Relaxed structures from a DFT study of these cases:
- tetrakis(dimethylamido)hafnium adsorbed on a full inhibitor layer of methanesulfonic acid (bound by MeSO3H → CH3SO3* + ½ H2; 5.4 per nm²) on bare Cu(111)
- the reaction Hf(NMe2)4 → C8H23HfN4* + H* (by C-H scission; Hf(NMe2)4 = tetrakis(dimethylamido)hafnium) at a full inhibitor layer of methanesulfonic acid (bound by MeSO3H → CH3SO3* + ½ H2; 5.4 per nm²) on bare Cu(111)
- the reaction Hf(NMe2)4 → Hf(NMe2)3* + NMe2* (Hf(NMe2)4 = tetrakis(dimethylamido)hafnium) at a full inhibitor layer of methanesulfonic acid (bound by MeSO3H → CH3SO3* + ½ H2; 5.4 per nm²) on bare Cu(111)
- the reaction [CH3O3S]* + Hf(NMe2)4 → NMe2* + [CH3O3S]Hf(NMe2)3* (Hf(NMe2)4 = tetrakis(dimethylamido)hafnium) at a full inhibitor layer of methanesulfonic acid (bound by MeSO3H → CH3SO3* + ½ H2; 5.4 per nm²) on bare Cu(111)
- tetrakis(dimethylamido)hafnium adsorbed on a full inhibitor layer of methanesulfonic acid (bound by MeSO3H → CH3SO3* + ½ H2; 5.4 per nm²), less one molecule per cell, on bare Cu(111)
- the reaction Hf(NMe2)4 → C8H23HfN4* + H* (by C-H scission; Hf(NMe2)4 = tetrakis(dimethylamido)hafnium) at a full inhibitor layer of methanesulfonic acid (bound by MeSO3H → CH3SO3* + ½ H2; 5.4 per nm²), less one molecule per cell, on bare Cu(111)

They can include metastable forms and reference structures, such as a clean host or a free molecule. Learned potentials proposed many of the starting structures, and made any amorphous part.

A slab (C16Cu108H48HfN4O24S8), relaxed in r2SCAN+rVV10 with the first 54 atoms held:
209
Lattice="13.0813 0 0 -6.5407 11.3288 0 0 0 30" pbc="T T F"
Cu 2.907 0 6
Cu 7.267 0 6
Cu 11.628 0 6
Cu 0.727 1.259 6
Cu 5.087 1.259 6
Cu 9.448 1.259 6
Cu -1.454 2.518 6
Cu 2.907 2.518 6
Cu 7.267 2.518 6
Cu 0.727 3.776 6
Cu 5.087 3.776 6
Cu 9.448 3.776 6
Cu -1.454 5.035 6
Cu 2.907 5.035 6
Cu 7.267 5.035 6
Cu -3.634 6.294 6
Cu 0.727 6.294 6
Cu 5.087 6.294 6
Cu -1.454 7.553 6
Cu 2.907 7.553 6
Cu 7.267 7.553 6
Cu -3.634 8.811 6
Cu 0.727 8.811 6
Cu 5.087 8.811 6
Cu -5.814 10.07 6
Cu -1.453 10.07 6
Cu 2.907 10.07 6
Cu 1.454 0 8.056
Cu 5.814 0 8.056
Cu 10.174 0 8.056
Cu -0.727 1.259 8.056
Cu 3.634 1.259 8.056
Cu 7.994 1.259 8.056
Cu 1.454 2.518 8.056
Cu 5.814 2.518 8.056
Cu 10.174 2.518 8.056
Cu -0.727 3.776 8.056
Cu 3.634 3.776 8.056
Cu 7.994 3.776 8.056
Cu -2.907 5.035 8.056
Cu 1.454 5.035 8.056
Cu 5.814 5.035 8.056
Cu -0.727 6.294 8.056
Cu 3.634 6.294 8.056
Cu 7.994 6.294 8.056
Cu -2.907 7.553 8.056
Cu 1.454 7.553 8.056
Cu 5.814 7.553 8.056
Cu -5.087 8.811 8.056
Cu -0.727 8.811 8.056
Cu 3.634 8.811 8.056
Cu -2.907 10.07 8.056
Cu 1.454 10.07 8.056
Cu 5.814 10.07 8.056
Cu 10.89 1.244 10.129
Cu 2.17 1.261 10.097
Cu 6.529 1.252 10.125
Cu -0.004 2.495 10.135
Cu 4.346 2.518 10.122
Cu 8.71 2.49 10.104
Cu 10.892 3.748 10.121
Cu 2.167 3.768 10.109
Cu 6.531 3.755 10.13
Cu -0.012 5.002 10.128
Cu 4.344 5.02 10.133
Cu 8.716 4.999 10.098
Cu -2.17 6.275 10.092
Cu 2.173 6.271 10.129
Cu 6.524 6.26 10.092
Cu -0.009 7.521 10.09
Cu 4.338 7.526 10.091
Cu 8.717 7.528 10.07
Cu -2.198 8.796 10.109
Cu 2.181 8.794 10.093
Cu 6.529 8.8 10.08
Cu -4.385 10.036 10.106
Cu -0.017 10.065 10.096
Cu 4.335 10.067 10.096
Cu -2.175 11.32 10.082
Cu 2.169 11.316 10.131
Cu 6.533 11.307 10.132
Cu 7.251 7.521 12.046
Cu 0.704 8.792 12.049
Cu 5.075 8.794 12.047
Cu -3.65 11.29 12.043
Cu 5.032 1.281 12.126
Cu 9.443 3.754 12.145
Cu -1.501 4.992 12.14
Cu 7.322 5.033 12.128
Cu 0.727 6.269 12.125
Cu 5.073 6.325 12.128
Cu 9.449 6.27 12.061
Cu 2.889 7.531 12.143
Cu -1.468 7.559 12.11
Cu -3.665 8.777 12.135
Cu -1.502 10.041 12.118
Cu 2.883 10.044 12.148
Cu 0.709 11.302 12.132
Cu 5.055 11.277 12.131
Cu 0.779 1.197 12.153
Cu 9.442 1.239 12.168
Cu -1.44 2.503 12.154
Cu 2.892 2.485 12.152
Cu 7.258 2.496 12.159
Cu 0.722 3.748 12.17
Cu 5.099 3.772 12.161
Cu 2.912 5.007 12.179
Cu 7.246 10.016 12.189
O 8.77 2.506 13.789
O 2.23 3.76 13.813
O -4.092 8 14.008
O 7.07 0.043 14.141
O 11.644 0.003 14.149
O 0.582 6.123 14.127
O -1.35 7.593 14.135
O 2.872 7.576 14.099
O 2.79 9.991 14.104
O 0.754 1.08 14.224
O 4.94 1.234 14.185
O -1.283 2.426 14.195
O 5.189 4.018 14.17
O 7.358 5.136 14.181
O -1.667 5.184 14.181
O 5.322 6.457 14.152
O 6.963 9.327 14.167
O -1.576 10.142 14.152
S 5.677 0.025 14.6
S -0.669 1.16 14.631
S 5.945 5.204 14.62
S -0.8 6.308 14.593
S 8.044 8.671 14.943
S 2.662 8.776 14.941
H -3.857 10.709 14.964
S 8.662 2.38 15.33
S 2.142 3.931 15.352
H 4.944 8.961 15.449
H 2.624 1.651 15.634
H 9.101 4.683 15.593
O 7.28 2.527 15.732
H 4.097 2.667 15.719
H 10.583 3.684 15.7
O 1.448 8.734 15.721
C -4.128 9.971 15.715
O 9.34 1.192 15.785
O 0.776 3.746 15.789
O 2.801 5.139 15.774
C 3.057 2.573 16.014
C 9.538 3.767 15.983
O 7.574 7.806 15.993
C 4.04 8.826 16.041
H -3.239 9.52 16.151
C -0.768 6.378 16.341
C -0.819 11.288 16.348
C 12.369 1.094 16.379
C 5.901 5.22 16.366
H -4.767 10.406 16.482
H 4.848 5.289 16.638
H -0.108 7.208 16.591
H 4.073 7.878 16.576
H -0.317 10.354 16.599
H 12.799 0.137 16.669
H 6.296 0.821 16.681
H 11.318 1.143 16.66
H 6.355 4.289 16.701
H -0.363 5.431 16.693
H 6.465 6.094 16.677
H -1.789 6.548 16.68
H 3.884 9.661 16.726
H -1.841 11.316 16.719
H -0.135 1.938 16.75
H 2.936 2.647 17.096
H 9.408 3.699 17.064
H 1.849 11.031 17.59
H 6.529 9.343 17.831
H 2.508 7.501 18.129
H 1.252 9.54 18.328
C 1.612 10.548 18.548
H 2.68 5.805 18.592
H 6.589 7.023 18.62
H 10.125 1.027 18.8
H 1.123 6.632 18.781
H 5.728 10.571 18.838
C 2.212 6.759 18.881
C 6.288 9.631 18.866
H 0.782 11.114 19.006
H 7.243 9.825 19.382
N 2.763 10.503 19.423
N 5.518 8.603 19.532
C 6.251 7.356 19.611
C 9.799 0.504 19.713
H 5.626 6.568 20.039
H 9.027 1.133 20.185
N 2.585 7.181 20.216
H 7.15 7.453 20.239
Hf 3.66 8.901 20.314
H 10.65 0.464 20.402
H 2.606 5.247 21.068
H 1.067 6.106 21.222
C 2.159 6.242 21.226
H 2.454 6.589 22.218
N 3.963 9.335 22.276
H 1.976 10.019 22.385
H 5.968 8.776 22.492
C 2.864 9.918 23.019
C 5.156 9.207 23.08
H 3.112 10.92 23.401
H 5.496 10.182 23.463
H 2.582 9.299 23.884
H 4.989 8.561 23.956

A slab (C8Cu108H24O24S8), relaxed in r2SCAN+rVV10 with the first 54 atoms held:
172
Lattice="13.0813 0 0 -6.5407 11.3288 0 0 0 25" pbc="T T F"
Cu 2.907 0 6
Cu 7.267 0 6
Cu 11.628 0 6
Cu 0.727 1.259 6
Cu 5.087 1.259 6
Cu 9.448 1.259 6
Cu -1.454 2.518 6
Cu 2.907 2.518 6
Cu 7.267 2.518 6
Cu 0.727 3.776 6
Cu 5.087 3.776 6
Cu 9.448 3.776 6
Cu -1.454 5.035 6
Cu 2.907 5.035 6
Cu 7.267 5.035 6
Cu -3.634 6.294 6
Cu 0.727 6.294 6
Cu 5.087 6.294 6
Cu -1.454 7.553 6
Cu 2.907 7.553 6
Cu 7.267 7.553 6
Cu -3.634 8.811 6
Cu 0.727 8.811 6
Cu 5.087 8.811 6
Cu -5.814 10.07 6
Cu -1.453 10.07 6
Cu 2.907 10.07 6
Cu 1.454 0 8.056
Cu 5.814 0 8.056
Cu 10.174 0 8.056
Cu -0.727 1.259 8.056
Cu 3.634 1.259 8.056
Cu 7.994 1.259 8.056
Cu 1.454 2.518 8.056
Cu 5.814 2.518 8.056
Cu 10.174 2.518 8.056
Cu -0.727 3.776 8.056
Cu 3.634 3.776 8.056
Cu 7.994 3.776 8.056
Cu -2.907 5.035 8.056
Cu 1.454 5.035 8.056
Cu 5.814 5.035 8.056
Cu -0.727 6.294 8.056
Cu 3.634 6.294 8.056
Cu 7.994 6.294 8.056
Cu -2.907 7.553 8.056
Cu 1.454 7.553 8.056
Cu 5.814 7.553 8.056
Cu -5.087 8.811 8.056
Cu -0.727 8.811 8.056
Cu 3.634 8.811 8.056
Cu -2.907 10.07 8.056
Cu 1.454 10.07 8.056
Cu 5.814 10.07 8.056
Cu 10.883 1.248 10.111
Cu 2.183 1.254 10.097
Cu -0.014 2.509 10.112
Cu 8.696 2.481 10.127
Cu 2.164 3.735 10.098
Cu 6.531 3.75 10.127
Cu 10.896 3.768 10.093
Cu -0.006 5.017 10.089
Cu 4.36 5.003 10.079
Cu 8.714 5.02 10.094
Cu -2.202 6.281 10.09
Cu 2.169 6.28 10.07
Cu 6.535 6.288 10.082
Cu -0.008 7.549 10.102
Cu 8.702 7.51 10.128
Cu 4.347 7.552 10.097
Cu -2.18 8.79 10.087
Cu 2.164 8.795 10.131
Cu 6.526 8.8 10.099
Cu -4.379 10.051 10.087
Cu 0.002 10.059 10.14
Cu 4.347 10.053 10.121
Cu -2.171 11.321 10.097
Cu 6.531 11.303 10.088
Cu 6.531 1.245 10.169
Cu 4.345 2.499 10.151
Cu 2.165 11.307 10.157
Cu 2.894 4.993 12.045
Cu 0.721 1.227 12.088
Cu -1.449 2.569 12.117
Cu 9.444 3.773 12.077
Cu -1.461 5.034 12.09
Cu 7.282 5.078 12.073
Cu 0.751 6.276 12.079
Cu 5.081 6.256 12.067
Cu 2.934 7.437 12.116
Cu -1.48 7.548 12.11
Cu -3.661 8.783 12.08
Cu -1.527 10.014 12.097
Cu -3.677 11.29 12.081
Cu 5.12 11.299 12.083
Cu 9.422 1.246 12.169
Cu 5.023 1.26 12.177
Cu 2.844 2.476 12.208
Cu 7.265 2.521 12.21
Cu 0.715 3.784 12.153
Cu 5.02 3.777 12.154
Cu 9.437 6.289 12.211
Cu 7.261 7.549 12.157
Cu 0.697 8.771 12.177
Cu 5.071 8.761 12.151
Cu 2.92 10.025 12.16
Cu -5.783 10.058 12.162
Cu 0.717 11.304 12.205
O 6.418 8.723 13.721
O -0.995 6.339 13.763
O 11.904 0.227 14.024
O 7.172 5.3 14.046
O 11.539 2.624 14.133
O 0.976 4.29 14.089
O 3.061 9.633 14.125
O -1.631 10.018 14.067
O 4.9 1.113 14.208
O 9.628 1.134 14.165
O 2.56 2.451 14.188
O 7.292 2.876 14.232
O 5.121 4.003 14.16
O -3.299 5.828 14.227
O 2.849 7.203 14.161
O 0.85 8.563 14.229
O 0.484 11.261 14.217
S 11.033 1.296 14.58
S 6.532 4.083 14.607
S 2.269 8.488 14.622
S -0.933 11.212 14.618
S -2.053 6.327 14.861
S 1.698 3.344 15.002
H 8.233 7.186 15.216
H 3.342 5.021 15.334
S 6.234 8.414 15.253
O 5.443 7.215 15.387
H -1.279 4.197 15.495
O -2.171 7.59 15.525
H -4.565 8.935 15.497
C 7.892 8.077 15.738
O 0.838 2.633 15.905
C 2.752 4.371 15.975
C -1.54 5.112 16.019
O 5.774 9.579 15.951
C 11.132 1.195 16.304
C 6.545 4.254 16.334
C -1.038 11.051 16.346
C 2.371 8.575 16.365
H -0.682 5.52 16.55
H 10.76 0.209 16.575
H 12.18 1.325 16.562
H 3.39 3.714 16.563
H 2.101 4.95 16.628
H 6.026 5.187 16.553
H 3.419 8.417 16.622
H -0.56 10.107 16.602
H -2.1 11.021 16.589
H 10.475 1.96 16.729
H 7.587 4.26 16.659
H -2.374 4.947 16.703
H 2.047 9.575 16.668
H 6.004 0.56 16.837
H 6.077 3.379 16.785
H 1.733 7.798 16.784
H 7.883 7.912 16.815
O 8.472 0.319 17.657
O 8.898 2.732 17.735
S 8.109 1.605 18.249
O 6.666 1.864 18.215
C 8.529 1.484 19.974
H 9.597 1.29 20.057
H 7.959 0.667 20.412
H 8.276 2.426 20.458

A slab (C16Cu108H48HfN4O24S8), relaxed in r2SCAN+rVV10 with the first 54 atoms held:
209
Lattice="13.0813 0 0 -6.5407 11.3288 0 0 0 30" pbc="T T F"
Cu 2.907 0 6
Cu 7.267 0 6
Cu 11.628 0 6
Cu 0.727 1.259 6
Cu 5.087 1.259 6
Cu 9.448 1.259 6
Cu -1.454 2.518 6
Cu 2.907 2.518 6
Cu 7.267 2.518 6
Cu 0.727 3.776 6
Cu 5.087 3.776 6
Cu 9.448 3.776 6
Cu -1.454 5.035 6
Cu 2.907 5.035 6
Cu 7.267 5.035 6
Cu -3.634 6.294 6
Cu 0.727 6.294 6
Cu 5.087 6.294 6
Cu -1.454 7.553 6
Cu 2.907 7.553 6
Cu 7.267 7.553 6
Cu -3.634 8.811 6
Cu 0.727 8.811 6
Cu 5.087 8.811 6
Cu -5.814 10.07 6
Cu -1.453 10.07 6
Cu 2.907 10.07 6
Cu 1.454 0 8.056
Cu 5.814 0 8.056
Cu 10.174 0 8.056
Cu -0.727 1.259 8.056
Cu 3.634 1.259 8.056
Cu 7.994 1.259 8.056
Cu 1.454 2.518 8.056
Cu 5.814 2.518 8.056
Cu 10.174 2.518 8.056
Cu -0.727 3.776 8.056
Cu 3.634 3.776 8.056
Cu 7.994 3.776 8.056
Cu -2.907 5.035 8.056
Cu 1.454 5.035 8.056
Cu 5.814 5.035 8.056
Cu -0.727 6.294 8.056
Cu 3.634 6.294 8.056
Cu 7.994 6.294 8.056
Cu -2.907 7.553 8.056
Cu 1.454 7.553 8.056
Cu 5.814 7.553 8.056
Cu -5.087 8.811 8.056
Cu -0.727 8.811 8.056
Cu 3.634 8.811 8.056
Cu -2.907 10.07 8.056
Cu 1.454 10.07 8.056
Cu 5.814 10.07 8.056
Cu 2.18 1.243 10.061
Cu 6.529 1.248 10.146
Cu 10.889 1.228 10.093
Cu 0 2.501 10.131
Cu 4.36 2.503 10.102
Cu 8.696 2.5 10.098
Cu 2.167 3.762 10.073
Cu 6.527 3.757 10.124
Cu 10.892 3.757 10.069
Cu 0.017 5.024 10.13
Cu 4.352 5.013 10.08
Cu 8.707 5.024 10.098
Cu -2.184 6.271 10.124
Cu 2.161 6.298 10.12
Cu 6.53 6.284 10.061
Cu 8.72 7.516 10.086
Cu 4.347 7.565 10.098
Cu -2.164 8.774 10.108
Cu 2.164 8.803 10.13
Cu 6.529 8.822 10.107
Cu -4.366 10.044 10.061
Cu -0.007 10.05 10.143
Cu 4.35 10.061 10.148
Cu -2.188 11.301 10.115
Cu 2.152 11.317 10.138
Cu 6.509 11.307 10.097
Cu -0.008 7.519 10.175
Cu 5.083 6.279 12.048
Cu 0.74 1.208 12.13
Cu 5.011 1.269 12.128
Cu 9.416 1.26 12.105
Cu -1.425 2.489 12.08
Cu 2.879 2.483 12.072
Cu 5.021 3.772 12.143
Cu 9.419 3.799 12.066
Cu -1.422 4.957 12.073
Cu 2.914 5.001 12.063
Cu 7.24 5.091 12.091
Cu 2.958 7.503 12.136
Cu 7.26 7.566 12.07
Cu -3.666 8.768 12.058
Cu -1.527 10.002 12.132
Cu 2.916 10.094 12.139
Cu -3.678 11.294 12.117
Cu 7.233 0.006 12.194
Cu 7.258 2.536 12.185
Cu 0.76 3.694 12.178
Cu 9.396 6.289 12.163
Cu -1.475 7.508 12.206
Cu 0.698 8.774 12.164
Cu 5.12 8.782 12.187
Cu -5.783 10.048 12.17
Cu 5.11 11.304 12.188
Cu 0.763 6.23 12.255
H -5.062 11.308 13.099
O 10.322 2.247 13.71
O 1.825 3.669 14.025
O -1.45 4.794 14.067
O 6.906 5.369 14.104
O 6.88 0.083 14.217
O 11.615 0.266 14.212
O 4.684 1.147 14.162
O 7.375 2.969 14.25
O 5.074 3.798 14.213
O 9.486 5.893 14.222
O 3.112 7.683 14.153
O 0.873 8.681 14.178
O 6.145 8.819 14.159
O -1.705 10.051 14.173
O 2.872 10.079 14.164
O 1.04 5.94 14.288
O -1.576 7.245 14.266
S 6.461 4.059 14.633
S -2.173 5.951 14.621
S 2.272 8.808 14.612
S -1.074 11.309 14.627
S 11.029 1.475 14.829
S 1.536 4.763 15.025
H 3.756 5.626 15.018
H 0.759 0.23 15.29
H 7.984 6.975 15.305
H 8.893 0.65 15.378
H 1.853 1.741 15.442
O -1.095 2.287 15.525
H -4.469 8.639 15.461
S 6.263 8.52 15.599
C 3.082 5.2 15.751
C 7.894 7.913 15.847
C 1.357 0.889 15.91
C 9.735 1.049 15.935
O 0.708 4.341 16.122
O 5.332 7.546 16.102
H 3.495 4.29 16.183
C 6.502 4.205 16.378
C -2.096 5.784 16.364
C 2.275 8.803 16.36
O 6.232 9.812 16.371
C -1.103 11.321 16.366
H 9.443 1.956 16.462
H 2.867 5.928 16.531
H -2.58 4.845 16.625
H 5.867 5.048 16.647
H -1.041 5.735 16.631
H 4.401 0.073 16.686
H 10.112 0.323 16.653
H 6.032 0.835 16.726
H 7.538 4.399 16.656
H 1.65 7.97 16.682
H 3.305 8.664 16.682
H 1.882 9.748 16.738
H -0.666 10.393 16.729
H 6.193 3.267 16.838
H -2.596 6.64 16.813
H 8.023 7.752 16.92
N 1.437 0.657 17.157
H 2.618 2.402 17.382
H -3.401 9.564 17.458
H -0.91 1.649 17.879
C 2.212 1.582 17.98
O 7.453 1.781 18.077
Hf 6.852 10.271 18.384
H 3.015 1.038 18.482
H 4.249 7.566 18.501
C -3.249 9.503 18.542
O 2.188 11.103 18.63
H 10.688 1.471 18.829
H 1.56 1.99 18.755
H 6.43 6.48 18.835
H -2.967 8.462 18.779
H -2.382 10.129 18.795
C 11.784 1.481 18.887
H 4.069 9.299 18.876
S 7.585 0.623 18.977
N 6.025 8.535 19.119
O -0.203 11.212 19.144
C 4.584 8.378 19.165
N -4.441 9.911 19.255
N 12.281 0.238 19.455
H -0.995 2.343 19.502
C 6.682 7.313 19.514
H 7.766 7.441 19.518
H 4.249 8.125 20.182
H 8.868 1.898 20.514
H 6.373 6.997 20.522
C 7.953 1.312 20.579
C -4.22 9.945 20.686
H 4.091 11.279 20.728
C 11.728 0.003 20.774
H 7.118 1.942 20.876
H -3.411 10.642 20.948
H -3.935 8.956 21.074
H -5.125 10.261 21.207
H 5.554 10.39 21.184
H 8.076 0.492 21.285
H 12 0.812 21.468

A slab (C16Cu108H48HfN4O24S8), relaxed in r2SCAN+rVV10 with the first 54 atoms held:
209
Lattice="13.0813 0 0 -6.5407 11.3288 0 0 0 30" pbc="T T F"
Cu 2.907 0 6
Cu 7.267 0 6
Cu 11.628 0 6
Cu 0.727 1.259 6
Cu 5.087 1.259 6
Cu 9.448 1.259 6
Cu -1.454 2.518 6
Cu 2.907 2.518 6
Cu 7.267 2.518 6
Cu 0.727 3.776 6
Cu 5.087 3.776 6
Cu 9.448 3.776 6
Cu -1.454 5.035 6
Cu 2.907 5.035 6
Cu 7.267 5.035 6
Cu -3.634 6.294 6
Cu 0.727 6.294 6
Cu 5.087 6.294 6
Cu -1.454 7.553 6
Cu 2.907 7.553 6
Cu 7.267 7.553 6
Cu -3.634 8.811 6
Cu 0.727 8.811 6
Cu 5.087 8.811 6
Cu -5.814 10.07 6
Cu -1.453 10.07 6
Cu 2.907 10.07 6
Cu 1.454 0 8.056
Cu 5.814 0 8.056
Cu 10.174 0 8.056
Cu -0.727 1.259 8.056
Cu 3.634 1.259 8.056
Cu 7.994 1.259 8.056
Cu 1.454 2.518 8.056
Cu 5.814 2.518 8.056
Cu 10.174 2.518 8.056
Cu -0.727 3.776 8.056
Cu 3.634 3.776 8.056
Cu 7.994 3.776 8.056
Cu -2.907 5.035 8.056
Cu 1.454 5.035 8.056
Cu 5.814 5.035 8.056
Cu -0.727 6.294 8.056
Cu 3.634 6.294 8.056
Cu 7.994 6.294 8.056
Cu -2.907 7.553 8.056
Cu 1.454 7.553 8.056
Cu 5.814 7.553 8.056
Cu -5.087 8.811 8.056
Cu -0.727 8.811 8.056
Cu 3.634 8.811 8.056
Cu -2.907 10.07 8.056
Cu 1.454 10.07 8.056
Cu 5.814 10.07 8.056
Cu 10.883 1.233 10.123
Cu 2.19 1.265 10.094
Cu 0.003 2.494 10.11
Cu 8.703 2.48 10.111
Cu 2.186 3.748 10.1
Cu 6.532 3.752 10.131
Cu 10.902 3.764 10.083
Cu -0.007 5.016 10.08
Cu 4.348 5.008 10.111
Cu 8.718 5.029 10.097
Cu -2.189 6.267 10.084
Cu 2.18 6.277 10.083
Cu 6.533 6.269 10.064
Cu -0.011 7.546 10.089
Cu 8.72 7.526 10.069
Cu 4.36 7.563 10.108
Cu -2.185 8.808 10.079
Cu 2.17 8.797 10.129
Cu 6.52 8.827 10.104
Cu -4.372 10.062 10.05
Cu -0.008 10.06 10.135
Cu -2.189 11.321 10.134
Cu 6.505 11.319 10.091
Cu 6.53 1.244 10.155
Cu 4.353 2.505 10.166
Cu 4.352 10.057 10.177
Cu 2.161 11.299 10.15
Cu 7.27 7.556 12.04
Cu -3.685 8.795 12.045
Cu 0.733 1.223 12.133
Cu 9.414 1.232 12.146
Cu -1.431 2.534 12.078
Cu 0.718 3.748 12.09
Cu 9.451 3.774 12.059
Cu -1.452 5.032 12.119
Cu 2.907 5.008 12.112
Cu 7.303 5.09 12.095
Cu -3.635 6.305 12.149
Cu 0.7 6.295 12.06
Cu 5.113 6.271 12.071
Cu -1.494 7.542 12.071
Cu 2.954 7.465 12.105
Cu 0.666 8.752 12.146
Cu -1.543 10.001 12.148
Cu -5.792 10.055 12.137
Cu -3.682 11.291 12.131
Cu 5.03 1.25 12.187
Cu 2.878 2.48 12.231
Cu 7.267 2.504 12.175
Cu 5.056 3.788 12.183
Cu 5.143 8.757 12.243
Cu 2.912 10.02 12.181
Cu 0.693 11.282 12.188
Cu 5.112 11.295 12.203
H -5.089 11.285 13.101
O 1.558 4.712 13.785
O 11.468 2.712 14.044
O -2.978 6.928 14.028
O 7.399 5.168 14.115
O -1.112 5.398 14.08
O 2.921 7.298 14.149
O 9.532 1.235 14.157
O 7.324 2.74 14.223
O 5.249 4.021 14.232
O 0.765 8.409 14.19
O 5.621 8.842 14.238
O 2.83 9.738 14.18
O -1.684 9.98 14.235
O 0.453 11.189 14.215
O 11.785 0.31 14.286
O 4.887 1.086 14.263
O 2.648 2.63 14.327
S 10.915 1.459 14.606
S 6.669 3.99 14.628
S 2.183 8.491 14.612
S -0.945 11.189 14.664
H 7.967 7.191 14.773
S 1.892 3.753 14.911
S -2.216 5.963 14.89
H -4.908 8.924 15.152
H 3.71 5.198 15.421
C 7.72 7.986 15.469
S 5.968 8.125 15.479
O 10.029 4.999 15.554
O 5.412 6.797 15.577
H -0.849 7.726 15.599
O 0.744 3.359 15.683
H -6.049 10.6 15.697
H 1.214 0.979 15.88
C 2.947 4.672 15.985
C -1.422 6.955 16.11
C 0.763 0.096 16.339
C 10.871 1.708 16.332
C 6.759 4.075 16.377
C 2.204 8.515 16.356
C -0.897 11.149 16.422
H 10.144 2.501 16.5
H 2.309 5.372 16.522
H 8.037 7.731 16.477
H 11.864 2.041 16.626
H 7.817 4.121 16.631
H 3.392 3.961 16.681
H 6.24 4.982 16.684
H -0.779 6.288 16.683
H -2.193 7.382 16.749
H 1.634 7.671 16.737
H 3.241 8.464 16.681
O 5.599 8.968 16.653
H 1.771 9.462 16.673
H -0.547 10.164 16.724
H 4.637 0.002 16.793
H 6.354 0.572 16.763
H 10.571 0.785 16.822
H 6.29 3.18 16.781
H -3.379 9.032 17.521
N 0.509 0.034 17.582
H 4.698 6.808 17.722
H 1.278 2.003 17.773
O 8.642 0.043 18.031
H 8.827 6.624 18.006
C 0.833 1.212 18.38
C -3.854 9.193 18.508
N 7.979 8.476 18.645
H -3.999 10.268 18.621
O 4.318 10.698 18.744
H -0.085 1.583 18.839
C 4.474 6.742 18.786
C 8.236 7.063 18.83
Hf 6.125 9.426 18.804
H 7.298 6.511 18.905
H 3.381 6.778 18.914
S 2.837 10.605 19.021
H 4.806 5.75 19.142
H 1.496 0.923 19.196
O 2.398 9.243 19.214
H -3.122 8.878 19.268
N 5.112 7.801 19.536
H 8.815 6.876 19.75
H 9.502 1.135 20.485
C 9.162 0.106 20.573
H 11.842 0.634 20.557
N 6.647 10.35 20.583
H 8.098 0.076 20.8
C 4.781 7.653 20.942
H 3.692 7.697 21.09
H -4.955 8.929 21.057
C 12.597 0.187 21.201
H 5.126 6.681 21.329
H 3.186 10.903 21.336
H 0.274 0.956 21.423
H 5.244 8.441 21.536
C -5.393 9.842 21.458
H -4.587 10.581 21.603
H 5.581 11.267 22.164
H 7.289 9.617 22.46
